Relaxed surfaces of Ti36N40Al (P4mm)

Miller indices refer to the conventional cell with roughly a = 4.2 Å, c = 43.5 Å. A slab's termination, or an adsorbate's site, needn't be the most stable one. Unless it was free, the lattice is the bulk crystal's, which may come from another functional.

A (001) slab (1 Al, 40 N and 36 Ti atoms), relaxed in r2SCAN with the first 63 atoms held:
77
Lattice="4.2052 0 0 0 4.2052 0 0 0 56.1208" pbc="T T F"
N 0 0 12.726
Ti 2.103 0 12.703
Ti 0 2.103 12.703
N 2.103 2.103 12.691
N 2.103 0 14.835
N 0 2.103 14.835
Ti 2.103 2.103 14.809
Ti 0 0 14.862
N 0 0 16.951
Ti 2.103 0 16.962
Ti 0 2.103 16.962
N 2.103 2.103 16.951
Ti 0 0 19.044
N 2.103 0 19.083
N 0 2.103 19.083
Ti 2.103 2.103 19.094
N 0 0 21.198
Ti 2.103 0 21.202
Ti 0 2.103 21.202
N 2.103 2.103 21.202
Ti 0 0 23.339
N 2.103 0 23.323
N 0 2.103 23.323
Ti 2.103 2.103 23.312
N 0 0 25.448
Ti 2.103 0 25.446
Ti 0 2.103 25.446
N 2.103 2.103 25.442
Ti 0 0 27.558
N 2.103 0 27.571
N 0 2.103 27.571
Ti 2.103 2.103 27.566
N 0 0 29.687
Ti 2.103 0 29.697
Ti 0 2.103 29.697
N 2.103 2.103 29.689
Ti 0 0 31.819
N 2.103 0 31.81
N 0 2.103 31.81
Ti 2.103 2.103 31.817
N 0 0 33.94
Ti 2.103 0 33.922
Ti 0 2.103 33.922
N 2.103 2.103 33.946
N 2.103 0 36.05
N 0 2.103 36.05
Ti 0 0 36.069
Ti 2.103 2.103 36.08
N 0 0 38.181
Ti 2.103 0 38.174
Ti 0 2.103 38.174
N 2.103 2.103 38.192
Ti 0 0 40.314
N 2.103 0 40.319
N 0 2.103 40.319
Ti 2.103 2.103 40.294
N 0 0 42.333
N 2.103 2.103 42.462
Ti 2.103 0 42.628
Ti 0 2.103 42.628
N 2.103 0 44.539
N 0 2.103 44.539
Ti 2.103 2.103 44.568
N 0 0 7.305
N 0 0 8.409
Ti 0 0 10.624
N 2.103 0 10.565
N 0 2.103 10.565
Ti 2.103 2.103 10.711
Ti 2.103 0 46.489
Ti 0 2.103 46.489
N 2.103 2.103 46.651
N 0 0 46.787
Ti 2.103 2.103 48.629
Al 0 0 48.679
N 2.103 0 48.808
N 0 2.103 48.808

A (001) slab (1 Al, 40 N and 36 Ti atoms), relaxed in r2SCAN with the first 63 atoms held:
77
Lattice="4.2052 0 0 0 4.2052 0 0 0 56.0933" pbc="T T F"
Ti 0 0 11.637
N 2.103 0 11.61
N 0 2.103 11.61
Ti 2.103 2.103 11.584
N 0 0 13.726
Ti 2.103 0 13.737
Ti 0 2.103 13.737
N 2.103 2.103 13.726
Ti 0 0 15.819
N 2.103 0 15.858
N 0 2.103 15.858
Ti 2.103 2.103 15.869
N 0 0 17.973
Ti 2.103 0 17.977
Ti 0 2.103 17.977
N 2.103 2.103 17.977
Ti 0 0 20.114
N 2.103 0 20.098
N 0 2.103 20.098
Ti 2.103 2.103 20.087
N 0 0 22.223
Ti 2.103 0 22.221
Ti 0 2.103 22.221
N 2.103 2.103 22.217
Ti 0 0 24.333
N 2.103 0 24.346
N 0 2.103 24.346
Ti 2.103 2.103 24.341
N 0 0 26.462
Ti 2.103 0 26.472
Ti 0 2.103 26.472
N 2.103 2.103 26.464
Ti 0 0 28.594
N 2.103 0 28.585
N 0 2.103 28.585
Ti 2.103 2.103 28.592
N 0 0 30.715
Ti 2.103 0 30.697
Ti 0 2.103 30.697
N 2.103 2.103 30.721
Ti 0 0 32.844
N 2.103 0 32.825
N 0 2.103 32.825
Ti 2.103 2.103 32.855
Ti 2.103 0 34.949
Ti 0 2.103 34.949
N 0 0 34.956
N 2.103 2.103 34.967
Ti 0 0 37.089
N 2.103 0 37.094
N 0 2.103 37.094
Ti 2.103 2.103 37.069
N 0 0 39.108
N 2.103 2.103 39.237
Ti 2.103 0 39.403
Ti 0 2.103 39.403
N 2.103 0 41.314
N 0 2.103 41.314
Ti 2.103 2.103 41.343
Ti 2.103 0 43.278
Ti 0 2.103 43.278
N 2.103 2.103 43.415
N 0 0 43.578
N 2.103 0 7.315
N 0 2.103 7.315
Ti 0 0 7.484
Ti 2.103 2.103 7.486
N 0 0 9.486
Ti 2.103 0 9.502
Ti 0 2.103 9.502
N 2.103 2.103 9.476
Ti 2.103 2.103 45.383
Al 0 0 45.496
N 2.103 0 45.571
N 0 2.103 45.571
N 0 0 47.736
N 0 0 48.834

A (100) slab (3 Al, 120 N and 108 Ti atoms), relaxed in r2SCAN with the first 77 atoms held:
231
Lattice="4.2052 0 0 0 43.4988 0 0 0 25.2129" pbc="T T F"
N 0 2.117 11.555
Ti 2.103 2.093 11.555
N 2.103 4.226 11.555
Ti 0 4.253 11.555
N 0 6.341 11.555
Ti 2.103 6.353 11.555
Ti 0 8.434 11.555
N 2.103 8.474 11.555
N 0 10.588 11.555
Ti 2.103 10.593 11.555
Ti 0 12.73 11.555
N 2.103 12.713 11.555
N 0 14.838 11.555
Ti 2.103 14.837 11.555
Ti 0 16.948 11.555
N 2.103 16.962 11.555
N 0 19.078 11.555
Ti 2.103 19.087 11.555
Ti 0 21.21 11.555
N 2.103 21.2 11.555
N 0 23.33 11.555
Ti 2.103 23.313 11.555
N 2.103 25.44 11.555
Ti 0 25.459 11.555
N 0 27.571 11.555
Ti 2.103 27.565 11.555
Ti 0 29.704 11.555
N 2.103 29.71 11.555
N 0 31.723 11.555
Ti 2.103 32.018 11.555
N 2.103 33.929 11.555
Ti 2.103 35.893 11.555
N 0 36.194 11.555
Al 0 38.136 11.555
N 2.103 38.161 11.555
N 0 40.239 11.555
N 0 41.359 11.555
Ti 0 43.481 11.555
N 2.103 43.464 11.555
Ti 2.103 0.1 13.658
Ti 0 2.093 13.658
N 2.103 2.082 13.658
N 0 4.226 13.658
Ti 2.103 4.2 13.658
N 2.103 6.341 13.658
Ti 0 6.353 13.658
N 0 8.474 13.658
Ti 2.103 8.485 13.658
Ti 0 10.593 13.658
N 2.103 10.592 13.658
N 0 12.713 13.658
Ti 2.103 12.703 13.658
Ti 0 14.837 13.658
N 2.103 14.833 13.658
N 0 16.962 13.658
Ti 2.103 16.957 13.658
Ti 0 19.087 13.658
N 2.103 19.079 13.658
N 0 21.2 13.658
Ti 2.103 21.207 13.658
Ti 0 23.313 13.658
N 2.103 23.336 13.658
N 0 25.44 13.658
Ti 2.103 25.471 13.658
Ti 0 27.565 13.658
N 2.103 27.582 13.658
N 0 29.71 13.658
Ti 2.103 29.684 13.658
N 2.103 31.852 13.658
Ti 0 32.018 13.658
N 0 33.929 13.658
Ti 2.103 33.959 13.658
Ti 0 35.893 13.658
N 2.103 36.031 13.658
Ti 2.103 37.994 13.658
N 0 38.161 13.658
N 0 43.464 13.658
N 0 40.318 7.129
N 0 41.435 7.197
N 0 2.16 7.303
N 2.103 4.283 7.277
N 0 6.374 7.276
N 2.103 8.493 7.276
N 0 10.607 7.281
N 2.103 12.719 7.277
N 0 14.84 7.274
N 2.103 16.958 7.278
N 0 19.072 7.278
N 2.103 21.189 7.277
N 0 23.303 7.28
N 2.103 25.422 7.283
N 0 27.528 7.303
N 2.103 29.615 7.329
N 2.103 0.12 7.394
Ti 2.103 6.374 7.45
Ti 2.103 10.604 7.45
Ti 0 12.729 7.448
Ti 2.103 14.838 7.45
Ti 0 16.949 7.45
Ti 2.103 19.077 7.448
Ti 0 21.201 7.448
N 0 31.647 7.393
Ti 2.103 32.055 7.428
N 2.103 33.929 7.383
Ti 2.103 35.851 7.438
N 0 36.243 7.425
Ti 0 0.131 7.501
Ti 2.103 2.153 7.462
Ti 0 4.272 7.452
Ti 0 8.483 7.451
Ti 2.103 23.31 7.452
Ti 0 25.412 7.455
Ti 2.103 27.541 7.46
Ti 0 29.724 7.469
N 2.103 38.187 7.595
Al 0 38.102 7.678
N 0 4.253 9.431
N 2.103 6.357 9.429
N 0 8.489 9.432
N 2.103 10.599 9.431
N 0 12.717 9.431
N 2.103 14.84 9.429
N 0 16.957 9.429
N 2.103 19.074 9.43
N 0 21.2 9.43
N 2.103 23.319 9.429
N 0 25.419 9.434
N 2.103 27.575 9.437
N 0 29.695 9.438
N 2.103 31.847 9.43
N 0 43.46 9.449
Ti 2.103 0.121 9.484
Ti 0 2.126 9.482
N 2.103 2.124 9.455
Ti 2.103 4.236 9.473
Ti 0 6.38 9.466
Ti 2.103 8.482 9.465
Ti 0 10.602 9.47
Ti 2.103 12.717 9.466
Ti 0 14.831 9.463
Ti 2.103 16.963 9.466
Ti 0 19.083 9.465
Ti 2.103 21.186 9.465
Ti 0 23.312 9.469
Ti 2.103 25.454 9.47
Ti 0 27.529 9.468
Ti 2.103 29.703 9.463
Ti 0 32.008 9.469
N 0 33.914 9.491
Ti 2.103 33.932 9.484
Ti 0 35.854 9.48
N 2.103 36.002 9.454
Ti 2.103 38.006 9.491
N 0 38.187 9.581
Ti 2.103 2.138 15.73
Ti 0 4.299 15.737
Ti 2.103 6.398 15.739
Ti 0 8.47 15.749
Ti 2.103 10.603 15.749
Ti 0 12.734 15.745
Ti 2.103 14.85 15.746
Ti 0 16.952 15.747
Ti 0 21.217 15.749
Ti 2.103 23.304 15.744
Ti 2.103 27.576 15.749
Ti 0 29.645 15.732
Ti 2.103 31.937 15.727
Ti 2.103 35.863 15.706
N 0 36.114 15.703
Al 0 38.128 15.689
N 2.103 38.1 15.718
N 0 40.247 15.746
Ti 0 43.484 15.732
N 2.103 0.005 15.783
N 0 2.161 15.756
N 2.103 4.27 15.774
N 0 6.38 15.777
N 2.103 8.501 15.781
N 0 10.604 15.783
N 2.103 12.724 15.784
N 0 14.844 15.783
N 2.103 16.97 15.782
N 0 19.082 15.784
Ti 2.103 19.089 15.75
N 2.103 21.197 15.783
N 0 23.337 15.783
N 2.103 25.439 15.786
Ti 0 25.464 15.751
N 0 27.553 15.776
N 2.103 29.711 15.766
N 0 31.738 15.767
N 2.103 33.886 15.762
N 0 41.374 15.755
Ti 0 35.895 17.631
Ti 2.103 37.883 17.631
Ti 2.103 0.265 17.714
Ti 0 2.208 17.726
Ti 2.103 29.701 17.735
Ti 0 31.886 17.707
Ti 2.103 33.894 17.692
N 0 38.025 17.721
Ti 2.103 4.286 17.752
Ti 0 6.389 17.764
Ti 2.103 8.52 17.764
Ti 0 10.62 17.762
Ti 2.103 12.725 17.763
Ti 0 14.848 17.765
Ti 2.103 16.969 17.763
Ti 0 19.081 17.763
Ti 2.103 21.205 17.765
Ti 0 23.335 17.764
Ti 2.103 25.45 17.763
Ti 0 27.557 17.763
N 2.103 31.794 17.843
N 2.103 35.967 17.826
N 0 0.15 17.871
N 2.103 2.2 17.912
N 0 4.308 17.935
N 2.103 6.399 17.928
N 0 8.506 17.94
N 2.103 10.62 17.939
N 0 12.735 17.935
N 2.103 14.846 17.936
N 0 16.968 17.936
N 2.103 19.088 17.935
N 0 21.205 17.936
N 2.103 23.327 17.934
N 0 25.445 17.934
N 2.103 27.576 17.936
N 0 29.706 17.896
N 0 33.871 18.043

A (101) slab (3 Al, 120 N and 108 Ti atoms), relaxed in r2SCAN with the first 105 atoms held:
231
Lattice="4.2052 0 0 0 43.7016 0 0 0 28.8395" pbc="T T F"
N 0 1.298 11.743
Ti 2.103 1.274 11.74
Ti 0 22.598 11.689
N 2.103 22.621 11.692
Ti 0 3.424 11.948
N 2.103 3.397 11.946
N 0 24.715 11.894
Ti 2.103 24.745 11.897
N 0 5.502 12.149
Ti 0 26.83 12.099
N 2.103 26.847 12.1
Ti 2.103 5.514 12.15
Ti 2.103 28.94 12.303
N 0 28.965 12.305
Ti 0 7.586 12.351
N 2.103 7.625 12.354
N 2.103 31.098 12.511
Ti 0 31.263 12.527
N 0 9.73 12.558
Ti 2.103 9.735 12.558
N 0 33.165 12.711
Ti 2.103 33.194 12.714
N 2.103 11.845 12.762
Ti 0 11.861 12.764
Ti 0 35.12 12.9
N 2.103 35.257 12.913
N 0 13.96 12.967
Ti 2.103 13.959 12.967
Ti 2.103 37.21 13.102
N 0 37.377 13.118
Ti 0 16.06 13.17
N 2.103 16.074 13.171
N 0 18.18 13.375
Ti 2.103 18.189 13.376
Ti 0 20.302 13.58
N 2.103 20.292 13.579
N 0 42.656 13.628
Ti 2.103 42.789 13.641
Ti 0 1.072 13.833
N 2.103 1.061 13.832
N 0 22.413 13.784
Ti 2.103 22.395 13.782
N 0 3.195 14.038
Ti 2.103 3.168 14.036
Ti 0 24.532 13.989
N 2.103 24.513 13.987
Ti 0 5.312 14.243
N 2.103 5.3 14.242
N 0 26.634 14.192
Ti 2.103 26.628 14.191
N 0 7.423 14.447
Ti 2.103 7.434 14.448
Ti 0 28.757 14.397
N 2.103 28.763 14.398
N 0 30.767 14.592
Ti 2.103 31.06 14.62
Ti 0 9.532 14.651
N 2.103 9.532 14.651
N 2.103 32.963 14.804
N 0 11.643 14.855
Ti 2.103 11.632 14.854
Ti 2.103 34.918 14.993
N 0 35.216 15.022
Ti 0 13.756 15.059
N 2.103 13.752 15.059
Al 0 37.15 15.209
N 2.103 37.175 15.211
N 0 15.872 15.264
Ti 2.103 15.867 15.263
N 0 39.243 15.411
Ti 0 17.987 15.468
N 2.103 17.979 15.468
N 0 40.358 15.519
N 0 20.09 15.672
Ti 2.103 20.097 15.672
Ti 0 42.47 15.723
N 2.103 42.453 15.721
N 0 0.893 15.928
Ti 2.103 0.87 15.926
Ti 0 22.193 15.875
N 2.103 22.216 15.877
Ti 0 3.019 16.134
N 2.103 2.992 16.131
N 0 24.31 16.08
Ti 2.103 24.341 16.083
N 0 5.098 16.335
Ti 2.103 5.109 16.336
Ti 0 26.425 16.284
N 2.103 26.443 16.286
Ti 0 7.181 16.536
N 2.103 7.221 16.54
Ti 2.103 28.535 16.488
N 0 28.561 16.491
N 0 9.325 16.744
Ti 2.103 9.33 16.744
N 2.103 30.693 16.697
Ti 0 30.858 16.713
N 2.103 11.44 16.948
Ti 0 11.457 16.95
N 0 32.76 16.897
Ti 2.103 32.789 16.899
Ti 0 34.715 17.086
N 2.103 34.852 17.099
N 0 13.556 17.152
Ti 2.103 13.554 17.152
N 2.103 43.44 7.373
N 0 1.801 7.509
Ti 0 43.553 7.521
Ti 2.103 1.807 7.681
N 2.103 3.903 7.69
Ti 0 3.873 7.873
N 0 5.975 7.897
Ti 2.103 5.949 8.068
N 2.103 8.072 8.096
Ti 0 8.053 8.272
N 0 10.173 8.305
Ti 2.103 10.157 8.475
N 2.103 12.274 8.507
Ti 0 12.264 8.678
N 0 14.383 8.707
Ti 2.103 14.362 8.881
N 2.103 16.49 8.915
Ti 0 16.464 9.084
N 0 18.593 9.118
Ti 2.103 18.583 9.289
N 2.103 20.702 9.322
N 0 43.091 9.404
Ti 0 20.697 9.492
N 0 22.808 9.529
Ti 2.103 43.246 9.465
Ti 0 1.535 9.701
N 2.103 1.535 9.657
Ti 2.103 22.796 9.707
N 2.103 24.914 9.733
N 0 3.655 9.838
Ti 2.103 3.62 9.885
Ti 0 24.89 9.912
N 2.103 5.737 10.035
N 0 27.01 9.953
Ti 0 5.767 10.08
Ti 2.103 27.006 10.114
N 0 7.856 10.243
N 2.103 29.086 10.182
Ti 2.103 7.848 10.278
Ti 0 29.178 10.335
N 2.103 9.957 10.445
N 0 31.095 10.445
Ti 0 9.944 10.486
Ti 2.103 31.494 10.521
N 0 12.058 10.647
N 2.103 33.355 10.641
Ti 2.103 12.06 10.689
Ti 0 14.164 10.888
N 2.103 14.171 10.851
Ti 2.103 35.283 10.866
N 0 35.634 10.866
N 0 39.609 11.014
N 0 16.282 11.055
Ti 2.103 16.275 11.093
Al 0 37.472 11.247
N 2.103 37.531 11.203
N 0 40.716 11.207
Ti 0 18.395 11.294
N 2.103 18.386 11.259
N 0 20.5 11.465
Ti 2.103 20.491 11.499
Ti 0 42.855 11.514
N 2.103 42.858 11.541
Ti 2.103 36.805 17.211
Ti 0 15.656 17.342
N 0 36.973 17.314
N 2.103 15.668 17.378
N 0 17.774 17.584
Ti 2.103 17.783 17.551
Ti 2.103 42.526 17.693
Ti 0 19.902 17.755
N 2.103 19.88 17.787
N 0 42.392 17.839
Ti 0 0.757 17.906
Ti 2.103 21.983 17.949
N 0 22.009 17.994
N 2.103 0.732 18.094
Ti 2.103 2.822 18.117
Ti 0 24.131 18.162
N 2.103 24.103 18.199
N 0 2.83 18.306
Ti 0 4.922 18.326
N 0 26.209 18.392
Ti 2.103 26.234 18.365
N 2.103 4.916 18.495
Ti 2.103 7.05 18.526
Ti 0 28.296 18.547
N 2.103 28.357 18.589
N 0 7.019 18.703
Ti 0 9.145 18.725
N 0 30.375 18.786
Ti 2.103 30.576 18.765
N 2.103 9.127 18.907
Ti 2.103 11.245 18.933
N 2.103 32.512 18.985
N 0 11.237 19.109
Ti 0 13.364 19.14
Ti 2.103 34.479 19.119
N 0 34.721 19.137
N 2.103 13.344 19.316
Ti 2.103 15.477 19.349
Al 0 36.686 19.295
N 2.103 36.721 19.329
N 0 15.457 19.52
Ti 0 17.581 19.553
N 2.103 17.571 19.725
N 0 38.908 19.692
Ti 2.103 19.695 19.76
N 0 19.68 19.929
Ti 0 21.817 19.963
N 0 39.952 20.036
N 2.103 21.792 20.132
Ti 2.103 23.923 20.166
N 0 23.901 20.336
Ti 0 26.02 20.369
N 2.103 26.023 20.543
Ti 2.103 28.157 20.547
N 0 28.147 20.708
Ti 0 30.334 20.73
N 2.103 30.231 20.859
Ti 2.103 32.336 20.909
Ti 0 34.328 21.042
N 2.103 34.39 21.241
Ti 2.103 36.318 21.207
N 0 32.28 21.255
N 0 36.461 21.309

A (101) slab (3 Al, 120 N and 108 Ti atoms), relaxed in r2SCAN with the first 104 atoms held:
231
Lattice="4.2052 0 0 0 43.7016 0 0 0 28.8395" pbc="T T F"
Ti 0 1.072 11.74
N 2.103 1.061 11.739
N 0 22.413 11.691
Ti 2.103 22.395 11.689
N 0 3.195 11.946
Ti 2.103 3.168 11.943
Ti 0 24.532 11.896
N 2.103 24.513 11.894
N 2.103 5.3 12.149
N 0 26.634 12.099
Ti 2.103 26.628 12.099
Ti 0 5.312 12.15
Ti 0 28.757 12.304
N 2.103 28.763 12.305
N 0 7.423 12.354
Ti 2.103 7.434 12.355
N 0 30.767 12.499
Ti 2.103 31.06 12.527
Ti 0 9.532 12.558
N 2.103 9.532 12.558
N 2.103 32.963 12.711
N 0 11.643 12.762
Ti 2.103 11.632 12.761
Ti 2.103 34.918 12.9
N 0 35.216 12.929
Ti 0 13.756 12.967
N 2.103 13.752 12.966
Al 0 37.15 13.116
N 2.103 37.175 13.118
N 0 15.872 13.171
Ti 2.103 15.867 13.171
N 0 39.243 13.318
Ti 0 17.987 13.376
N 2.103 17.979 13.375
N 0 40.358 13.426
N 0 20.09 13.579
Ti 2.103 20.097 13.58
Ti 0 42.47 13.63
N 2.103 42.453 13.628
N 0 0.893 13.835
Ti 2.103 0.87 13.833
Ti 0 22.193 13.782
N 2.103 22.216 13.785
Ti 0 3.019 14.041
N 2.103 2.992 14.038
N 0 24.31 13.987
Ti 2.103 24.341 13.99
N 0 5.098 14.242
Ti 2.103 5.109 14.243
Ti 0 26.425 14.191
N 2.103 26.443 14.193
Ti 0 7.181 14.443
N 2.103 7.221 14.447
Ti 2.103 28.535 14.395
N 0 28.561 14.398
N 2.103 30.693 14.604
Ti 0 30.858 14.62
N 0 9.325 14.651
Ti 2.103 9.33 14.651
N 0 32.76 14.804
Ti 2.103 32.789 14.807
N 2.103 11.44 14.855
Ti 0 11.457 14.857
Ti 0 34.715 14.993
N 2.103 34.852 15.006
N 0 13.556 15.06
Ti 2.103 13.554 15.059
Ti 2.103 36.806 15.195
N 0 36.973 15.211
Ti 0 15.656 15.263
N 2.103 15.669 15.264
N 0 17.775 15.468
Ti 2.103 17.785 15.468
Ti 0 19.898 15.673
N 2.103 19.888 15.672
N 0 42.251 15.721
Ti 2.103 42.385 15.734
Ti 0 0.667 15.926
N 2.103 0.656 15.925
N 0 22.008 15.877
Ti 2.103 21.991 15.875
N 0 2.79 16.131
Ti 2.103 2.764 16.129
Ti 0 24.127 16.082
N 2.103 24.108 16.08
Ti 0 4.907 16.336
N 2.103 4.896 16.335
N 0 26.23 16.285
Ti 2.103 26.223 16.284
N 0 7.018 16.54
Ti 2.103 7.029 16.541
Ti 0 28.352 16.49
N 2.103 28.358 16.491
Ti 0 9.128 16.744
N 2.103 9.127 16.744
N 0 30.362 16.684
Ti 2.103 30.656 16.713
N 0 11.238 16.948
Ti 2.103 11.228 16.947
N 2.103 32.558 16.897
Ti 2.103 34.513 17.086
N 0 34.812 17.115
N 2.103 13.348 17.152
Ti 0 13.352 17.152
N 0 43.267 7.347
N 2.103 1.609 7.511
Ti 2.103 43.366 7.519
Ti 0 1.601 7.693
N 0 3.704 7.693
Ti 2.103 3.667 7.876
N 2.103 5.777 7.903
Ti 0 5.752 8.069
N 0 7.875 8.095
Ti 2.103 7.866 8.272
N 2.103 9.975 8.302
Ti 0 9.96 8.476
N 0 12.078 8.507
Ti 2.103 12.056 8.678
N 2.103 14.182 8.709
N 0 39.734 8.724
Ti 0 14.163 8.881
N 0 16.291 8.914
N 0 40.793 9.042
Ti 2.103 16.275 9.085
N 2.103 18.4 9.117
Ti 0 18.382 9.289
N 0 20.511 9.322
N 2.103 42.898 9.419
Ti 2.103 20.491 9.491
N 2.103 22.623 9.531
Ti 0 42.951 9.464
Ti 2.103 1.324 9.681
N 0 1.355 9.656
Ti 0 22.61 9.705
N 0 24.731 9.735
N 2.103 3.454 9.841
Ti 0 3.459 9.884
Ti 2.103 24.723 9.911
N 2.103 26.861 9.938
N 0 5.543 10.042
Ti 2.103 5.571 10.089
Ti 0 26.822 10.115
N 2.103 7.66 10.244
N 0 28.985 10.177
Ti 0 7.626 10.276
Ti 2.103 28.957 10.342
N 0 9.753 10.443
N 2.103 31.064 10.422
N 0 33.153 10.419
Ti 2.103 9.743 10.48
N 2.103 11.858 10.646
Ti 0 31.14 10.564
Ti 0 11.868 10.69
Ti 2.103 33.15 10.762
N 2.103 35.232 10.811
N 0 13.971 10.851
Ti 2.103 13.97 10.892
Ti 0 35.144 10.989
Ti 0 16.067 11.092
N 2.103 16.085 11.057
N 0 37.272 11.098
Ti 2.103 37.125 11.186
N 0 18.187 11.259
Ti 2.103 18.193 11.293
Ti 0 20.304 11.499
N 2.103 20.296 11.464
N 0 42.652 11.528
Ti 2.103 42.792 11.528
Al 0 36.761 17.234
N 2.103 36.811 17.197
Ti 2.103 15.467 17.342
N 0 15.46 17.378
Ti 0 17.579 17.55
N 0 38.968 17.512
N 2.103 17.567 17.583
N 0 40.075 17.665
Ti 0 42.233 17.694
N 0 19.681 17.787
Ti 2.103 19.674 17.75
N 2.103 42.2 17.802
Ti 2.103 0.525 17.925
Ti 0 21.785 17.949
N 2.103 21.793 17.992
N 0 0.528 18.09
Ti 0 2.632 18.121
N 0 23.882 18.191
Ti 2.103 23.924 18.154
N 2.103 2.629 18.301
Ti 2.103 4.726 18.318
Ti 0 25.989 18.356
N 2.103 26.028 18.394
N 0 4.706 18.499
Ti 0 6.82 18.522
N 0 28.14 18.596
Ti 2.103 28.143 18.568
N 2.103 6.817 18.703
Ti 2.103 8.936 18.732
N 2.103 30.278 18.809
Ti 0 30.444 18.785
N 0 8.925 18.903
Ti 0 11.06 18.935
N 0 32.343 18.942
Ti 2.103 32.364 18.946
N 2.103 11.03 19.11
Ti 2.103 13.158 19.135
Ti 0 34.27 19.112
N 2.103 34.431 19.166
N 0 36.623 19.22
N 0 13.141 19.318
Ti 0 15.257 19.348
Ti 2.103 36.442 19.293
N 2.103 15.252 19.518
Ti 2.103 17.377 19.555
N 0 17.357 19.724
Ti 0 19.492 19.76
N 2.103 19.463 19.928
Ti 2.103 21.593 19.958
N 0 21.57 20.129
Ti 0 23.685 20.158
N 2.103 23.678 20.33
Ti 2.103 25.802 20.358
N 0 25.776 20.514
Ti 0 27.978 20.556
N 2.103 27.86 20.685
N 0 29.884 20.816
Ti 2.103 30.289 20.815
N 2.103 32.154 21.047
Al 0 36.285 21.094
Ti 2.103 34.05 21.152
N 0 34.443 21.207
N 2.103 36.473 21.207
